Relaxed surfaces of Bi2MnTiO6 (P1)

Miller indices refer to the conventional cell with roughly a = 7.7 Å, b = 7.5 Å, c = 6.1 Å, alpha = 91.0°, beta = 126.1°, gamma = 90.0°. A slab's termination, or an adsorbate's site, needn't be the most stable one. Unless it was free, the lattice is the bulk crystal's, which may come from another functional.

A (20-1) slab (12 Bi, 6 Mn, 36 O and 6 Ti atoms), relaxed in r2SCAN+U with the first 20 atoms held:
60
Lattice="7.663 0 0 0.2953 9.9038 0 0 0 24.4581" pbc="T T F"
O 0.123 1.325 11.221
O 3.824 1.612 11.19
O 0.26 6.569 11.202
O 3.937 6.735 11.2
Bi 2.081 0.255 11.256
Bi 6.327 5.098 11.341
Bi 2.083 5.186 11.42
Bi 5.982 0.145 11.612
O 0.274 4.308 12.584
O 5.705 1.732 13.033
O 3.682 4.041 13.02
O 4.265 8.993 13.009
O 2.104 1.506 13.066
Mn 0.157 2.383 13.076
O 5.885 6.554 13.109
Ti 4.167 7.245 13.089
Ti 3.854 2.305 13.157
O 2.245 6.519 13.155
Mn 7.861 7.344 13.201
O 7.546 9.33 13.268
O 0.195 1.566 7.269
O 0.358 6.195 7.304
O 3.939 6.396 7.433
O 3.754 1.529 7.466
Bi 2.038 0.174 7.582
Bi 6.254 0.258 7.572
Bi 2.338 5.063 7.599
Bi 6.278 5.098 7.719
O 0.374 9.206 8.745
O 3.83 3.915 9.092
O 3.73 8.878 9.088
O 5.769 1.515 9.2
Ti 3.94 2.15 9.219
O 5.881 6.621 9.164
Mn 0.311 7.259 9.226
O 2.049 1.431 9.332
O 7.391 4.262 9.344
O 2.21 6.325 9.282
Ti 4.004 7.132 9.295
Mn 0.105 2.292 9.369
O 3.927 1.903 15.014
O 4.033 6.856 15.026
O 0.09 1.754 15.067
O 0.23 6.616 15.138
Bi 6.216 0.291 15.215
Bi 2.016 5.294 15.426
Bi 1.97 0.347 15.507
Bi 6.183 5.274 15.557
O 0.439 9.398 16.509
O 0.217 4.448 16.625
O 4.03 4.262 16.668
O 3.93 9.133 16.747
Ti 4.025 2.511 16.752
Ti 4.048 7.404 16.752
Mn 0.105 2.488 17.036
Mn 0.282 7.474 17.034
O 2.191 1.851 17.056
O 5.736 1.928 17.097
O 2.286 6.724 17.073
O 5.868 6.804 17.077

A (100) slab (8 Bi, 4 Mn, 24 O and 4 Ti atoms, net moment 0.2 μB), relaxed in r2SCAN+U with the first 19 atoms held:
40
Lattice="6.1673 0 0 0.1734 7.661 0 0 0 25.6569" pbc="T T F"
O 5.561 4.026 10.549
O 5.715 0.059 10.704
O 2.496 3.81 10.697
Bi 0.755 1.837 11.132
Bi 0.535 5.743 11.342
Mn 3.824 0.183 11.574
Ti 3.916 3.875 11.724
O 4.429 2.145 12.138
O 4.568 5.783 12.124
O 3.143 4.123 13.518
O 3.184 0.135 13.621
O 0.222 4.305 13.773
O 5.813 0.062 13.947
Bi 4.534 5.947 14.312
Bi 4.458 1.703 14.428
Ti 1.662 4.1 14.747
Mn 1.46 0.137 14.761
O 1.99 2.242 15.201
O 2.269 5.837 15.316
O 1.559 4.088 7.425
O 1.813 7.456 7.478
O 4.719 4.193 7.708
O 4.414 7.469 8.001
Bi 2.846 1.339 8.179
Bi 2.917 5.534 8.256
Ti 6.246 3.958 8.522
Mn 6.271 7.611 8.501
O 0.375 2.077 9.053
O 0.681 5.712 9.23
O 2.386 0.644 10.267
O 3.899 0.664 16.625
O 0.856 4.082 16.644
O 1.052 0.227 16.946
O 3.856 3.923 16.906
Bi 2.431 2.048 17.289
Bi 1.905 5.908 17.479
Ti 5.455 4.024 17.719
Mn 5.426 0.409 17.908
O 5.924 5.844 18.275
O 5.629 2.438 18.52

A (010) slab (16 Bi, 8 Mn, 48 O and 8 Ti atoms), relaxed in r2SCAN+U with the first 32 atoms held:
80
Lattice="6.3701 0 0 -3.0704 11.9464 0 0 0 30.0191" pbc="T T F"
O -1.123 5.501 12.685
O -2.658 11.474 12.685
Mn 0.493 4.362 13.059
O 2.315 5.492 13.147
Mn -1.042 10.336 13.059
O 0.78 11.465 13.147
Mn 4.526 1.472 13.167
O 0.119 2.314 13.166
O 3.284 3.026 13.226
Mn 2.99 7.445 13.167
O -1.416 8.287 13.166
O 1.749 9 13.226
Bi 3.242 4.515 15.01
Bi 1.707 10.488 15.01
O 5.184 0.985 15.139
O 1.129 3.936 15.13
O 3.649 6.958 15.139
O -0.406 9.91 15.13
Bi 0.903 1.675 15.155
Bi -0.632 7.648 15.155
O 3.151 2.576 16.641
O 1.616 8.549 16.641
O 2.094 5.656 16.817
O 0.558 11.629 16.817
Ti 4.449 1.423 16.865
O -0.182 2.574 16.857
Ti 2.914 7.396 16.865
O -1.717 8.548 16.857
Ti 0.543 4.46 17.03
Ti -0.992 10.433 17.03
O -0.805 5.579 17.076
O -2.341 11.552 17.076
O 5.35 1.247 7.458
O 3.859 6.748 7.525
Bi 1.051 1.307 7.646
O 1.537 3.515 7.574
Bi -0.337 7.814 7.636
O -0.495 9.881 7.56
Bi 3.768 4.369 7.769
O -0.714 5.033 9.031
O 1.484 7.999 8.983
Ti 3.083 7.217 9.137
Ti 4.712 1.29 9.219
O 2.475 5.34 9.167
O 3.652 2.733 9.254
Ti 0.829 4.143 9.273
O -1.54 8.331 9.33
Ti -0.784 10.452 9.307
O -2.193 11.584 9.341
O 0.551 11.759 9.304
O 0.259 2.261 9.405
O 5.21 0.989 11.108
O 1.227 3.989 11.089
O 3.553 6.989 11.055
O -0.312 9.867 11.084
Bi 0.958 1.265 11.425
Bi -0.69 7.328 11.367
Bi 3.473 4.492 11.586
Bi 1.904 10.491 11.561
O 4.819 0.922 18.744
O 3.399 7.198 18.726
Bi 1.913 10.702 18.709
O 0.954 4.008 18.809
O -0.297 10.211 18.781
Bi -0.876 7.435 19.246
Bi 0.982 1.885 19.363
Bi 3.242 4.69 19.353
O 2.725 2.762 20.391
O -1.351 5.671 20.398
O 3.445 11.378 20.613
Mn 4.321 1.598 20.684
Mn 2.789 7.562 20.737
Mn -1.012 10.453 20.694
O -0.304 2.631 20.838
Mn 0.302 4.596 20.799
O 2.014 5.701 20.754
O -1.764 8.569 20.816
O 1.554 9.181 20.764
O 0.557 11.706 21.366
Bi 2.177 10.622 22.087
